Relaxed structures: I4/mmm KrF2(112) on R-3m KNdS2(10-14)

3 cells of KrF2(112) on 2 of KNdS2(10-14), with [11-1] along [1-210]; the film is strained by +2.6% and −3.1% in the plane and +1.0% along its normal. The learned potential PET-MAD placed the film on the substrate, for up to three pairs of terminations. DFT then relaxed up to 6 Å on each side of the interface, with the rest of the substrate held and the rest of the film rigid, and the same atoms of each slab alone.

The strained slab of I4/mmm KrF2(112) alone (54 F and 27 Kr atoms), relaxed in r2SCAN+rVV10:
81
Lattice="4.1721 0 0 0 17.4747 0 0 0 34.56" pbc="T T F"
F 0.324 4.949 6.989
F 0.322 10.763 6.992
F 0.333 16.61 6.975
Kr 1.684 4.96 8.296
Kr 1.686 10.784 8.296
Kr 1.689 16.61 8.285
F 2.459 2.067 9.33
F 2.477 7.886 9.323
F 2.447 13.713 9.335
F 3.062 4.969 9.622
F 3.066 10.802 9.618
F 3.067 16.606 9.612
Kr 3.828 2.055 10.649
Kr 3.843 7.884 10.644
Kr 3.818 13.707 10.653
F 0.702 4.992 11.538
F 0.692 10.803 11.545
F 0.704 16.63 11.534
F 1.03 2.047 11.962
F 1.044 7.885 11.955
F 1.023 13.703 11.964
Kr 2.036 4.972 12.894
Kr 2.031 10.791 12.895
Kr 2.038 16.617 12.892
F 2.909 2.053 13.822
F 2.909 7.878 13.822
F 2.909 13.703 13.822
F 3.374 4.963 14.249
F 3.374 10.787 14.249
F 3.374 16.612 14.249
Kr 0.15 2.053 15.114
Kr 0.15 7.878 15.114
Kr 0.15 13.703 15.114
F 1.098 4.966 15.979
F 1.098 10.79 15.979
F 1.098 16.615 15.979
F 1.563 2.05 16.406
F 1.563 7.875 16.406
F 1.563 13.7 16.406
Kr 2.511 4.966 17.271
Kr 2.511 10.79 17.271
Kr 2.511 16.615 17.271
F 3.459 2.053 18.136
F 3.459 7.878 18.136
F 3.459 13.703 18.136
F 3.924 4.963 18.564
F 3.924 10.787 18.564
F 3.924 16.612 18.564
Kr 0.7 2.053 19.428
Kr 0.7 7.878 19.428
Kr 0.7 13.703 19.428
F 1.648 4.966 20.294
F 1.648 10.79 20.294
F 1.648 16.615 20.294
F 2.113 2.05 20.721
F 2.113 7.875 20.721
F 2.113 13.7 20.721
Kr 2.918 4.993 21.711
Kr 2.918 10.818 21.711
Kr 2.918 16.643 21.711
F 4.028 2.095 22.646
F 4.028 7.92 22.646
F 4.028 13.745 22.646
F 0.028 5.018 23.125
F 0.028 10.843 23.125
F 0.028 16.668 23.125
Kr 1.16 2.141 24.024
Kr 1.16 7.966 24.024
Kr 1.16 13.791 24.024
F 1.947 5.086 25.079
F 1.947 10.911 25.079
F 1.947 16.736 25.079
F 2.472 2.186 25.423
F 2.472 8.011 25.423
F 2.472 13.836 25.423
Kr 3.309 5.074 26.416
Kr 3.309 10.899 26.416
Kr 3.309 16.724 26.416
F 0.49 5.057 27.738
F 0.49 10.882 27.738
F 0.49 16.707 27.738
